Relaxed structures from a DFT study of the intrinsic stacking fault on (111) in a random zinc-blende Ga0.5Al0.5P alloy

They can include metastable forms and reference structures, such as a clean host or a free molecule. Learned potentials proposed many of the starting structures, and made any amorphous part.

The alloy (36 Al, 36 Ga and 72 P atoms), relaxed in r2SCAN:
144
Lattice="11.5957 -6.6948 0 0 13.3896 0 -1.9326 1.1158 18.9629" pbc="T T T"
Ga 7.729 -4.46 0.413
Ga 1.939 -1.117 0.408
Ga 5.793 -1.121 0.419
Al 9.658 -1.12 0.402
Ga -0.001 2.229 0.403
Al 3.863 2.228 0.401
Al 7.727 2.231 0.399
Al 1.933 5.578 0.403
Ga 5.795 5.585 0.406
Al 9.663 5.582 0.403
Al 0.003 8.929 0.404
Ga 3.87 8.93 0.408
P 7.728 -4.458 2.785
P 1.938 -1.117 2.783
P 5.796 -1.116 2.79
P 9.659 -1.117 2.78
P -0.003 2.236 2.778
P 3.863 2.224 2.778
P 7.729 2.227 2.777
P 1.935 5.58 2.781
P 5.794 5.581 2.782
P 9.663 5.578 2.78
P 0.005 8.928 2.78
P 3.869 8.927 2.782
Ga 5.797 -3.345 3.572
Ga 9.659 -3.346 3.572
Al 0 0.003 3.566
Ga 3.866 -0.003 3.578
Ga 7.728 -0.002 3.577
Al 1.934 3.346 3.568
Al 5.794 3.344 3.565
Al 9.663 3.343 3.568
Al -0.001 6.696 3.569
Ga 3.866 6.698 3.574
Al 7.731 6.696 3.568
Ga 1.94 10.043 3.57
P 5.797 -3.347 5.938
P 9.664 -3.349 5.937
P 0.002 0.001 5.934
P 3.865 0.004 5.942
P 7.728 0.003 5.939
P 1.933 3.346 5.937
P 9.661 3.347 5.938
P 5.798 3.35 5.933
P -0.007 6.694 5.938
P 3.864 6.692 5.939
P 7.733 6.692 5.937
P 1.933 10.042 5.936
Ga 9.667 -5.581 6.725
Al 3.863 -2.229 6.725
Al 7.732 -2.231 6.723
Ga 1.932 1.118 6.729
Ga 5.798 1.124 6.724
Ga 9.657 1.119 6.73
Al 0 4.461 6.727
Ga 3.866 4.459 6.724
Ga 7.729 4.459 6.727
Al 1.927 7.807 6.724
Al 5.8 7.807 6.725
Al 0 11.158 6.725
P 9.668 -5.581 9.092
P 3.864 -2.23 9.094
P 7.734 -2.229 9.091
P 1.933 1.115 9.094
P 5.8 1.119 9.091
P 9.663 1.114 9.095
P 0 4.46 9.094
P 3.863 4.464 9.09
P 7.733 4.462 9.092
P 1.931 7.808 9.093
P 5.8 7.812 9.095
P 0.005 11.154 9.092
Al 7.738 -4.46 9.881
Ga 1.929 -1.113 9.884
Al 5.799 -1.112 9.879
Ga 9.668 -1.116 9.883
Ga 0.002 2.231 9.884
Al 3.865 2.234 9.878
Ga 7.734 2.232 9.88
Ga 1.929 5.576 9.88
Al 5.797 5.576 9.88
Al 9.67 5.575 9.879
Ga -0.002 8.923 9.88
Al 3.862 8.927 9.885
P 7.733 -4.462 12.249
P 1.929 -1.112 12.25
P 5.794 -1.11 12.246
P 9.661 -1.117 12.249
P 3.863 2.234 12.247
P 7.73 2.233 12.248
P 1.932 5.575 12.245
P 5.799 5.577 12.249
P 9.664 5.581 12.247
P -0.004 8.925 12.246
P 0 2.23 12.25
P 3.864 8.926 12.253
Al 5.8 -3.343 13.039
Ga 9.668 -3.348 13.037
Ga -0.001 0.001 13.037
Ga 3.859 0.006 13.034
Al 7.728 -0.001 13.037
Ga 1.931 3.346 13.036
Ga 5.796 3.345 13.037
Ga 9.663 3.35 13.033
Al 0 6.691 13.033
Al 3.863 6.689 13.037
Al 7.734 6.695 13.04
Al 1.927 10.044 13.038
P 5.798 -3.347 15.406
P 9.668 -3.347 15.403
P 0.001 0.001 15.402
P 3.862 -0.001 15.401
P 7.734 -0.001 15.404
P 1.931 3.346 15.402
P 5.799 3.347 15.402
P 9.666 3.345 15.401
P 0.004 6.693 15.402
P 3.866 6.696 15.405
P 7.732 6.699 15.406
P 1.932 10.042 15.406
Ga 9.669 -5.576 16.197
Al 3.865 -2.231 16.202
Ga 7.735 -2.237 16.2
Al 1.932 1.114 16.198
Al 5.794 1.112 16.196
Al 9.668 1.113 16.198
Ga 0.002 4.463 16.195
Ga 3.861 4.465 16.194
Al 7.734 4.467 16.194
Ga 1.933 7.809 16.201
Al 5.798 7.813 16.203
Ga 0 11.16 16.197
P 9.669 -5.58 18.573
P 3.867 -2.23 18.579
P 7.73 -2.238 18.575
P 1.935 1.111 18.574
P 5.788 1.111 18.573
P 9.662 1.116 18.573
P -0.002 4.461 18.57
P 3.861 4.468 18.57
P 7.731 4.464 18.57
P 1.933 7.814 18.576
P 5.796 7.816 18.577
P 0.004 11.16 18.574

The alloy (36 Al, 36 Ga and 72 P atoms), relaxed in r2SCAN:
144
Lattice="11.5957 -6.6948 0 0 13.3896 0 0 -2.2316 18.9637" pbc="T T T"
Ga 7.729 -4.467 0.416
Al 11.592 -4.468 0.4
Ga 1.929 -1.12 0.405
Al 5.796 -1.118 0.406
Al 9.658 -1.116 0.399
Al 3.865 2.231 0.402
Ga 7.727 2.242 0.408
Al 1.935 5.579 0.401
Ga 5.802 5.582 0.41
Ga 9.662 5.582 0.413
Al -0.001 8.929 0.403
Ga 3.872 8.926 0.408
P 7.73 -4.463 2.789
P 11.593 -4.464 2.779
P 1.929 -1.113 2.779
P 5.796 -1.123 2.781
P 9.663 -1.121 2.777
P 3.868 2.234 2.78
P 7.727 2.235 2.783
P 1.938 5.58 2.778
P 5.802 5.58 2.783
P 9.661 5.583 2.785
P 0 8.925 2.78
P 3.87 8.925 2.782
Ga 11.592 -6.693 3.572
Ga 5.799 -3.352 3.578
Ga 9.662 -3.351 3.577
Al 3.867 -0.001 3.567
Al 7.728 -0.004 3.564
Al 1.932 3.348 3.569
Al 9.663 3.349 3.569
Ga 5.798 3.351 3.575
Al 0 6.69 3.567
Ga 3.872 6.695 3.569
Ga 7.73 6.698 3.571
Al 1.933 10.044 3.566
P 5.798 -3.345 5.942
P 9.661 -3.346 5.939
P 0.001 -0.003 5.937
P 3.865 -0.002 5.936
P 7.731 0.002 5.933
P 1.926 3.345 5.937
P 5.798 3.344 5.94
P 9.666 3.344 5.938
P -0.001 6.694 5.937
P 3.866 6.694 5.936
P 7.73 6.694 5.938
P 1.936 10.042 5.935
Al 9.665 -5.579 6.724
Ga 3.865 -2.23 6.728
Ga 7.731 -2.224 6.723
Ga 11.59 -2.229 6.729
Al 1.933 1.113 6.727
Ga 5.798 1.111 6.724
Ga 9.663 1.111 6.727
Al 3.86 4.459 6.725
Al 7.734 4.459 6.726
Al 1.933 7.81 6.725
Al 5.796 7.812 6.726
Ga 0.004 11.156 6.725
P 9.665 -5.575 9.092
P 3.865 -2.23 9.094
P 7.732 -2.227 9.091
P 11.594 -2.231 9.094
P 1.931 1.115 9.094
P 5.795 1.119 9.09
P 9.665 1.116 9.092
P 3.863 4.463 9.094
P 7.731 4.467 9.096
P 1.937 7.808 9.092
P 5.796 7.814 9.094
P 0.004 11.158 9.092
Al 7.731 -4.458 9.88
Ga 1.934 -1.115 9.883
Al 5.797 -1.112 9.878
Ga 9.665 -1.114 9.88
Ga 0.004 2.233 9.882
Ga 3.86 2.23 9.879
Al 7.729 2.23 9.88
Ga 1.929 5.577 9.88
Al 5.793 5.58 9.886
Al 9.67 5.583 9.881
Al 0.007 8.924 9.879
Ga 3.861 8.93 9.884
P 7.727 -4.46 12.247
P 11.594 -4.466 12.248
P 1.935 -1.119 12.25
P 5.797 -1.115 12.246
P 9.663 -1.116 12.248
P 3.866 2.227 12.245
P 7.732 2.229 12.25
P 1.929 5.576 12.246
P 9.668 5.578 12.249
P 0.003 8.926 12.246
P 5.797 5.577 12.254
P 3.864 8.928 12.25
Ga 5.793 -3.343 13.035
Al 9.661 -3.349 13.036
Ga 0.006 -0.002 13.037
Ga 3.865 -0.002 13.036
Ga 7.729 -0.003 13.037
Al 1.933 3.342 13.032
Al 5.797 3.34 13.04
Al 9.668 3.346 13.041
Ga 0 6.697 13.033
Al 3.86 6.695 13.037
Al 7.734 6.698 13.039
Ga 1.932 10.042 13.037
P 5.795 -3.348 15.402
P 9.665 -3.347 15.403
P 0.004 -0.001 15.403
P 3.865 0.001 15.401
P 7.731 0.003 15.403
P 1.935 3.347 15.401
P 5.798 3.35 15.408
P 9.664 3.352 15.407
P 0 6.695 15.401
P 3.864 6.694 15.405
P 7.731 6.695 15.406
P 1.933 10.043 15.402
Ga 9.666 -5.583 16.198
Al 3.864 -2.231 16.196
Al 7.728 -2.23 16.196
Ga 1.935 1.116 16.192
Ga 5.796 1.119 16.197
Al 9.664 1.121 16.197
Al 0.004 4.462 16.197
Ga 3.865 4.462 16.202
Al 7.732 4.465 16.206
Ga 1.932 7.812 16.196
Al 5.797 7.809 16.201
Ga 0.004 11.157 16.197
P 9.658 -5.583 18.573
P 3.862 -2.234 18.572
P 7.725 -2.224 18.572
P 1.932 1.115 18.568
P 5.797 1.121 18.573
P 9.661 1.121 18.574
P 0 4.465 18.571
P 3.87 4.464 18.576
P 7.733 4.465 18.582
P 1.936 7.809 18.572
P 5.802 7.808 18.577
P -0.001 11.151 18.573

The alloy (36 Al, 36 Ga and 72 P atoms), relaxed in r2SCAN:
144
Lattice="11.5957 -6.6948 0 0 13.3896 0 1.9326 1.1158 18.9631" pbc="T T T"
Ga 11.595 -4.462 0.407
Ga 5.804 -1.115 0.416
Ga 9.659 -1.122 0.414
Ga 3.863 2.231 0.406
Al 7.728 2.228 0.402
Al 11.593 2.232 0.401
Al 1.928 5.575 0.402
Al 5.799 5.579 0.402
Ga 9.664 5.588 0.41
Al 3.868 8.929 0.399
Ga 7.737 8.93 0.413
Al 1.934 12.276 0.4
P 11.594 -4.459 2.781
P 5.803 -1.116 2.787
P 9.662 -1.117 2.787
P 3.862 2.236 2.78
P 7.728 2.224 2.779
P 11.596 2.227 2.779
P 1.929 5.578 2.78
P 5.8 5.581 2.78
P 9.662 5.582 2.784
P 3.869 8.928 2.777
P 7.735 8.929 2.785
P 1.931 12.272 2.778
Ga 9.664 -3.344 3.572
Al 3.864 0.003 3.566
Ga 7.733 -0.003 3.579
Ga 11.594 -0.003 3.576
Ga 1.928 3.349 3.572
Al 5.8 3.347 3.568
Al 9.66 3.343 3.564
Al 3.864 6.696 3.569
Ga 7.731 6.698 3.573
Al 11.597 6.697 3.569
Al 1.933 10.038 3.569
Ga 5.804 10.042 3.57
P 9.664 -3.347 5.938
P 3.868 0.001 5.935
P 7.732 0.004 5.942
P 11.594 0.002 5.939
P 1.933 3.345 5.937
P 5.799 3.347 5.937
P 9.664 3.35 5.933
P 3.86 6.694 5.937
P 7.731 6.692 5.938
P 11.6 6.692 5.938
P 1.932 10.042 5.938
P 5.799 10.042 5.936
Al 7.729 -2.229 6.724
Al 11.597 -2.231 6.724
Ga 1.937 1.114 6.726
Ga 5.798 1.118 6.728
Ga 9.664 1.124 6.724
Al 3.866 4.461 6.726
Ga 7.732 4.459 6.724
Ga 11.595 4.459 6.727
Ga 1.927 7.813 6.729
Al 5.793 7.807 6.724
Al 9.666 7.807 6.725
Al 3.866 11.158 6.726
P 7.727 -2.23 9.093
P 11.597 -2.229 9.092
P 1.935 1.114 9.093
P 5.796 1.116 9.094
P 9.663 1.119 9.091
P 3.863 4.46 9.094
P 7.726 4.464 9.09
P 11.597 4.461 9.092
P 1.93 7.809 9.095
P 5.794 7.808 9.093
P 9.663 7.812 9.094
P 3.868 11.154 9.092
Al 11.601 -4.46 9.881
Ga 5.793 -1.113 9.884
Al 9.662 -1.112 9.88
Ga 3.865 2.232 9.884
Al 7.729 2.234 9.878
Ga 11.597 2.232 9.88
Ga 1.936 5.579 9.883
Ga 5.792 5.576 9.88
Al 9.661 5.576 9.88
Ga 3.862 8.923 9.88
Al 7.726 8.927 9.884
Al 1.938 12.27 9.879
P 11.601 -4.462 12.249
P 5.797 -1.111 12.249
P 9.66 -1.111 12.247
P 7.73 2.234 12.247
P 11.597 2.233 12.248
P 1.933 5.578 12.248
P 5.799 5.576 12.245
P 9.667 5.577 12.249
P 3.863 8.925 12.246
P 1.936 12.275 12.247
P 3.867 2.231 12.25
P 7.732 8.926 12.253
Al 9.667 -3.343 13.039
Ga 3.865 0.002 13.037
Ga 7.726 0.006 13.034
Al 11.595 -0.001 13.037
Ga 1.938 3.347 13.038
Ga 5.798 3.347 13.036
Ga 9.663 3.345 13.037
Al 3.867 6.69 13.033
Al 7.731 6.689 13.037
Al 11.601 6.695 13.04
Ga 1.933 10.045 13.033
Al 5.794 10.044 13.036
P 9.664 -3.347 15.407
P 3.864 0.003 15.402
P 7.726 0 15.402
P 11.597 -0.001 15.404
P 1.935 3.348 15.404
P 5.794 3.347 15.402
P 9.663 3.346 15.403
P 3.865 6.691 15.402
P 7.731 6.695 15.405
P 11.596 6.697 15.406
P 1.931 10.039 15.4
P 5.797 10.042 15.404
Al 7.731 -2.23 16.202
Ga 11.6 -2.234 16.202
Ga 1.933 1.119 16.197
Al 5.798 1.117 16.198
Al 9.661 1.111 16.197
Ga 3.866 4.46 16.198
Ga 7.725 4.462 16.194
Al 11.597 4.467 16.197
Al 1.934 7.807 16.2
Ga 5.795 7.806 16.196
Al 9.666 7.813 16.204
Ga 3.861 11.159 16.19
P 7.737 -2.228 18.578
P 11.598 -2.232 18.578
P 1.932 1.12 18.573
P 5.804 1.116 18.575
P 9.664 1.111 18.574
P 3.864 4.458 18.573
P 7.727 4.461 18.57
P 11.593 4.47 18.573
P 1.926 7.807 18.575
P 5.796 7.81 18.571
P 9.665 7.816 18.579
P 3.864 11.159 18.568

The alloy (36 Al, 36 Ga and 72 P atoms), relaxed in r2SCAN:
144
Lattice="11.5957 -6.6948 0 0 13.3896 0 0 -2.2316 18.964" pbc="T T T"
Ga 9.662 -5.577 0.393
Ga 3.866 -2.232 0.391
Ga 7.729 -2.24 0.395
Ga 1.929 1.114 0.388
Al 5.798 1.115 0.394
Al 9.66 1.115 0.393
Al 0 4.46 0.39
Al 3.871 4.464 0.387
Ga 7.727 4.469 0.393
Al 11.595 4.47 0.391
Al 1.938 7.814 0.39
Ga 5.799 7.814 0.395
P 9.662 -5.578 2.768
P 3.871 -2.233 2.765
P 7.73 -2.236 2.769
P 11.591 -2.237 2.766
P 1.931 1.114 2.764
P 5.798 1.122 2.769
P 9.664 1.117 2.768
P 3.866 4.463 2.765
P 7.729 4.467 2.768
P 1.936 7.809 2.767
P 5.798 7.813 2.768
P 0.002 11.164 2.767
Ga 11.593 -6.691 3.565
Ga 9.659 -3.351 3.568
Ga 5.801 -3.348 3.565
Al 3.868 -0.001 3.558
Al 7.73 0.001 3.561
Al 1.929 3.346 3.56
Ga 5.798 3.354 3.568
Al 9.665 3.351 3.562
Al 0 6.69 3.561
Ga 3.872 6.694 3.563
Ga 7.728 6.698 3.559
Al 1.938 10.044 3.56
P 5.799 -3.341 5.94
P 9.66 -3.344 5.94
P 0 -0.003 5.938
P 3.869 -0.002 5.937
P 7.732 0.001 5.939
P 11.592 -0.002 5.94
P 1.923 3.345 5.937
P 5.798 3.342 5.941
P 9.67 3.343 5.94
P 3.865 6.694 5.936
P 7.729 6.695 5.935
P 1.936 10.045 5.937
Al 9.663 -5.579 6.722
Ga 3.866 -2.229 6.734
Ga 7.731 -2.225 6.731
Ga 11.588 -2.23 6.735
Al 1.934 1.112 6.725
Ga 5.8 1.11 6.731
Ga 9.663 1.111 6.734
Al 3.859 4.458 6.722
Al 7.735 4.459 6.723
Al 1.932 7.811 6.724
Al 5.796 7.814 6.722
Ga 0.005 11.156 6.732
P 9.664 -5.577 9.091
P 3.865 -2.232 9.098
P 7.732 -2.229 9.096
P 11.594 -2.234 9.099
P 1.931 1.113 9.093
P 5.794 1.117 9.095
P 9.665 1.114 9.097
P 3.861 4.46 9.092
P 7.731 4.465 9.093
P 1.936 7.806 9.092
P 5.795 7.812 9.091
P 0.004 11.157 9.097
Al 7.73 -4.461 9.881
Ga 1.934 -1.115 9.886
Al 5.797 -1.113 9.882
Ga 9.665 -1.115 9.885
Ga 0.004 2.23 9.884
Ga 3.859 2.229 9.882
Al 7.729 2.23 9.882
Ga 1.93 5.576 9.882
Al 5.793 5.579 9.883
Al 9.669 5.583 9.882
Al 0.008 8.922 9.882
Ga 3.861 8.928 9.885
P 7.726 -4.458 12.249
P 11.594 -4.464 12.25
P 3.865 2.229 12.247
P 1.929 5.578 12.248
P 0.002 8.929 12.249
P 1.934 -1.116 12.252
P 5.797 -1.113 12.25
P 9.663 -1.114 12.252
P 7.733 2.231 12.252
P 5.797 5.579 12.252
P 9.667 5.581 12.25
P 3.863 8.931 12.25
Ga 5.792 -3.342 13.037
Al 9.661 -3.349 13.038
Ga 0.005 0 13.039
Ga 3.864 0 13.039
Ga 7.729 -0.002 13.04
Al 1.933 3.343 13.035
Al 5.797 3.343 13.039
Al 9.668 3.348 13.043
Ga 0 6.698 13.036
Al 3.86 6.697 13.037
Al 7.732 6.699 13.04
Ga 1.932 10.044 13.038
P 9.666 -3.35 15.406
P 5.794 -3.349 15.405
P 0.003 0 15.405
P 3.864 -0.001 15.405
P 7.731 -0.002 15.405
P 1.935 3.344 15.404
P 5.798 3.347 15.407
P 9.665 3.35 15.409
P 0 6.692 15.404
P 3.863 6.693 15.405
P 7.73 6.693 15.409
P 1.931 10.043 15.403
Ga 9.666 -5.584 16.197
Al 3.862 -2.233 16.193
Al 7.729 -2.236 16.193
Ga 1.935 1.114 16.192
Ga 5.796 1.116 16.191
Al 9.664 1.119 16.194
Al 0.004 4.46 16.194
Ga 3.865 4.461 16.196
Al 7.732 4.463 16.201
Ga 1.931 7.812 16.191
Al 5.796 7.81 16.196
Ga 0.003 11.162 16.194
P 9.662 -5.581 18.562
P 3.864 -2.231 18.56
P 7.728 -2.237 18.562
P 1.935 1.114 18.558
P 5.801 1.114 18.559
P 9.661 1.118 18.562
P 0.002 4.465 18.561
P 3.869 4.465 18.561
P 7.73 4.467 18.567
P 11.593 4.469 18.56
P 1.931 7.815 18.558
P 5.797 7.811 18.563

The alloy (36 Al, 36 Ga and 72 P atoms), relaxed in r2SCAN:
144
Lattice="11.5957 -6.6948 0 0 13.3896 0 1.9326 1.1158 18.9642" pbc="T T T"
Ga 7.729 -2.237 0.395
Al 11.596 -2.234 0.392
Ga 1.93 1.117 0.388
Al 5.8 1.112 0.393
Al 9.66 1.112 0.396
Al 3.869 4.462 0.387
Ga 7.728 4.469 0.391
Al 11.595 4.468 0.389
Al 1.935 7.813 0.39
Ga 5.801 7.814 0.393
Ga 9.66 7.813 0.392
Ga 3.866 11.157 0.39
P 7.733 -2.231 2.769
P 11.594 -2.233 2.769
P 1.934 1.119 2.764
P 5.807 1.114 2.768
P 9.662 1.112 2.772
P 3.863 4.46 2.764
P 7.729 4.468 2.766
P 11.597 4.467 2.765
P 1.928 7.808 2.766
P 5.796 7.81 2.766
P 9.662 7.815 2.767
P 3.866 11.155 2.765
Ga 9.661 -3.346 3.564
Al 3.871 0.002 3.557
Ga 7.734 -0.004 3.573
Ga 11.593 -0.003 3.571
Ga 1.929 3.346 3.566
Al 5.799 3.347 3.562
Al 9.663 3.349 3.559
Al 3.86 6.692 3.561
Ga 7.73 6.701 3.56
Al 11.597 6.699 3.561
Al 1.932 10.038 3.562
Ga 5.803 10.041 3.556
P 9.661 -3.348 5.938
P 3.869 0.003 5.935
P 7.732 0.005 5.945
P 11.593 0.004 5.943
P 1.934 3.342 5.939
P 5.803 3.347 5.939
P 9.664 3.351 5.937
P 3.856 6.694 5.938
P 7.73 6.69 5.935
P 11.603 6.691 5.939
P 1.929 10.041 5.94
P 5.797 10.041 5.932
Al 7.727 -2.23 6.723
Al 11.597 -2.232 6.722
Ga 1.938 1.113 6.732
Ga 5.798 1.118 6.734
Ga 9.664 1.125 6.731
Al 3.867 4.46 6.725
Ga 7.733 4.46 6.731
Ga 11.595 4.459 6.734
Ga 1.926 7.814 6.737
Al 5.792 7.807 6.72
Al 9.666 7.805 6.722
Al 3.865 11.159 6.723
P 7.728 -2.229 9.092
P 11.598 -2.228 9.091
P 1.937 1.115 9.098
P 5.797 1.116 9.098
P 9.665 1.12 9.096
P 3.864 4.461 9.093
P 7.728 4.466 9.095
P 11.598 4.462 9.098
P 1.932 7.81 9.1
P 5.795 7.809 9.091
P 9.665 7.813 9.093
P 3.87 11.154 9.091
Al 11.601 -4.459 9.882
Ga 5.794 -1.114 9.885
Al 9.663 -1.113 9.881
Ga 3.867 2.233 9.887
Al 7.73 2.235 9.882
Ga 11.598 2.233 9.886
Ga 1.937 5.578 9.885
Ga 5.792 5.577 9.881
Al 9.663 5.578 9.883
Ga 3.864 8.924 9.882
Al 7.726 8.927 9.883
Al 1.941 12.27 9.882
P 9.658 -1.112 12.249
P 5.797 5.575 12.247
P 3.861 8.924 12.248
P 1.934 12.274 12.249
P 11.598 -4.463 12.25
P 5.794 -1.113 12.251
P 3.865 2.23 12.252
P 7.728 2.232 12.25
P 11.595 2.231 12.253
P 1.93 5.577 12.25
P 9.664 5.576 12.252
P 7.729 8.925 12.252
Al 9.664 -3.344 13.04
Ga 3.864 0.001 13.038
Ga 7.724 0.004 13.037
Al 11.593 -0.003 13.039
Ga 1.937 3.346 13.039
Ga 5.796 3.346 13.039
Ga 9.661 3.344 13.04
Al 3.865 6.689 13.036
Al 7.728 6.689 13.038
Al 11.6 6.694 13.042
Ga 1.932 10.045 13.037
Al 5.792 10.043 13.037
P 9.664 -3.346 15.409
P 3.865 0.002 15.403
P 7.727 0.001 15.405
P 11.599 -0.001 15.406
P 1.937 3.349 15.405
P 5.797 3.348 15.405
P 9.665 3.347 15.405
P 3.868 6.693 15.405
P 7.731 6.696 15.406
P 11.598 6.699 15.409
P 1.933 10.041 15.404
P 5.797 10.042 15.405
Al 7.73 -2.231 16.196
Ga 11.599 -2.235 16.198
Ga 1.936 1.121 16.194
Al 5.795 1.116 16.194
Al 9.662 1.113 16.193
Ga 3.868 4.462 16.192
Ga 7.729 4.465 16.191
Al 11.597 4.467 16.194
Al 1.938 7.809 16.196
Ga 5.798 7.809 16.196
Al 9.665 7.812 16.199
Ga 3.865 11.16 16.19
P 7.73 -2.231 18.563
P 11.594 -2.233 18.563
P 1.93 1.121 18.56
P 5.796 1.116 18.561
P 9.662 1.11 18.562
P 3.866 4.462 18.559
P 7.733 4.46 18.558
P 11.594 4.463 18.562
P 1.933 7.811 18.563
P 5.801 7.812 18.561
P 9.663 7.813 18.564
P 3.864 11.161 18.558

The alloy (36 Al, 36 Ga and 72 P atoms), relaxed in r2SCAN:
144
Lattice="11.5957 -6.6948 0 0 13.3896 0 -1.9326 1.1158 18.9642" pbc="T T T"
Ga 9.662 -5.576 0.389
Ga 3.865 -2.231 0.394
Ga 7.729 -2.238 0.395
Ga 1.933 1.114 0.388
Al 5.798 1.11 0.396
Al 9.66 1.113 0.394
Al 0.001 4.459 0.39
Al 3.87 4.464 0.388
Ga 7.729 4.467 0.388
Al 1.939 7.815 0.39
Ga 5.798 7.814 0.394
Al 0.001 11.162 0.39
P 9.665 -5.576 2.764
P 3.865 -2.229 2.768
P 7.729 -2.233 2.77
P 1.94 1.115 2.765
P 5.798 1.112 2.772
P 9.658 1.111 2.768
P -0.002 4.459 2.766
P 3.866 4.469 2.765
P 7.731 4.464 2.764
P 1.934 7.812 2.767
P 5.795 7.815 2.768
P 0.004 11.156 2.766
Ga 5.795 -3.344 3.559
Ga 9.659 -3.349 3.565
Al 0.006 0.002 3.558
Ga 3.867 -0.001 3.568
Ga 7.727 -0.004 3.571
Al 1.936 3.346 3.56
Al 5.798 3.349 3.561
Al 9.662 3.344 3.56
Al -0.004 6.693 3.562
Ga 3.866 6.701 3.567
Al 7.732 6.698 3.557
Ga 1.94 10.042 3.564
P 9.663 -3.352 5.938
P 5.796 -3.347 5.935
P 0.003 0.004 5.936
P 3.866 0.006 5.942
P 7.727 0.003 5.943
P 1.938 3.345 5.938
P 9.659 3.346 5.938
P 5.8 3.351 5.939
P -0.01 6.694 5.939
P 3.865 6.689 5.94
P 7.737 6.69 5.936
P 1.932 10.042 5.937
Ga 9.667 -5.581 6.731
Al 3.863 -2.228 6.723
Al 7.73 -2.232 6.723
Ga 1.933 1.118 6.735
Ga 5.798 1.124 6.73
Ga 9.655 1.119 6.736
Al 0.001 4.459 6.724
Ga 3.867 4.458 6.732
Ga 7.73 4.459 6.734
Al 1.926 7.806 6.723
Al 5.802 7.806 6.721
Al -0.002 11.159 6.723
P 9.667 -5.579 9.097
P 3.862 -2.229 9.092
P 7.731 -2.229 9.091
P 1.931 1.116 9.099
P 5.798 1.119 9.096
P 9.661 1.115 9.099
P -0.002 4.461 9.092
P 3.861 4.466 9.096
P 7.732 4.463 9.098
P 1.928 7.808 9.092
P 5.798 7.813 9.092
P 0.003 11.154 9.091
Al 7.736 -4.459 9.882
Ga 1.928 -1.114 9.885
Al 5.797 -1.113 9.882
Ga 9.667 -1.117 9.884
Ga 0.001 2.233 9.886
Al 3.864 2.235 9.883
Ga 7.732 2.233 9.885
Ga 1.926 5.577 9.881
Al 5.796 5.578 9.882
Al 9.671 5.575 9.882
Ga -0.003 8.924 9.882
Al 3.861 8.927 9.883
P 7.735 -4.463 12.25
P 5.795 -1.112 12.249
P 9.663 -1.118 12.249
P 1.933 5.575 12.247
P 9.667 5.579 12.249
P -0.002 8.924 12.248
P 1.931 -1.113 12.251
P 0.003 2.229 12.252
P 3.865 2.232 12.251
P 7.732 2.231 12.252
P 5.801 5.576 12.251
P 3.866 8.925 12.252
Al 5.8 -3.344 13.04
Ga 9.669 -3.349 13.039
Ga 0 0.001 13.039
Ga 3.86 0.004 13.037
Al 7.729 -0.003 13.038
Ga 1.932 3.346 13.039
Ga 5.798 3.344 13.04
Ga 9.664 3.35 13.036
Al 0.001 6.689 13.035
Al 3.865 6.688 13.038
Al 7.736 6.695 13.042
Al 1.929 10.043 13.037
P 5.796 -3.346 15.409
P 9.665 -3.345 15.404
P -0.002 0.002 15.404
P 3.86 0 15.406
P 7.732 -0.001 15.406
P 1.93 3.348 15.405
P 5.797 3.347 15.405
P 9.662 3.347 15.404
P 0.001 6.693 15.404
P 3.864 6.696 15.406
P 7.731 6.699 15.408
P 1.929 10.042 15.406
Ga 9.666 -5.574 16.194
Al 3.863 -2.231 16.197
Ga 7.732 -2.235 16.196
Al 1.928 1.116 16.194
Al 5.795 1.112 16.194
Al 9.667 1.114 16.195
Ga 0.001 4.462 16.192
Ga 3.862 4.465 16.191
Al 7.731 4.468 16.192
Ga 1.932 7.809 16.196
Al 5.798 7.812 16.198
Ga -0.002 11.161 16.191
P 9.663 -5.575 18.559
P 3.864 -2.23 18.565
P 7.729 -2.232 18.562
P 1.932 1.115 18.562
P 5.796 1.11 18.562
P 9.666 1.117 18.562
P 0.003 4.461 18.558
P 3.868 4.459 18.559
P 7.73 4.463 18.56
P 1.936 7.812 18.561
P 5.797 7.814 18.564
P 0 11.162 18.559
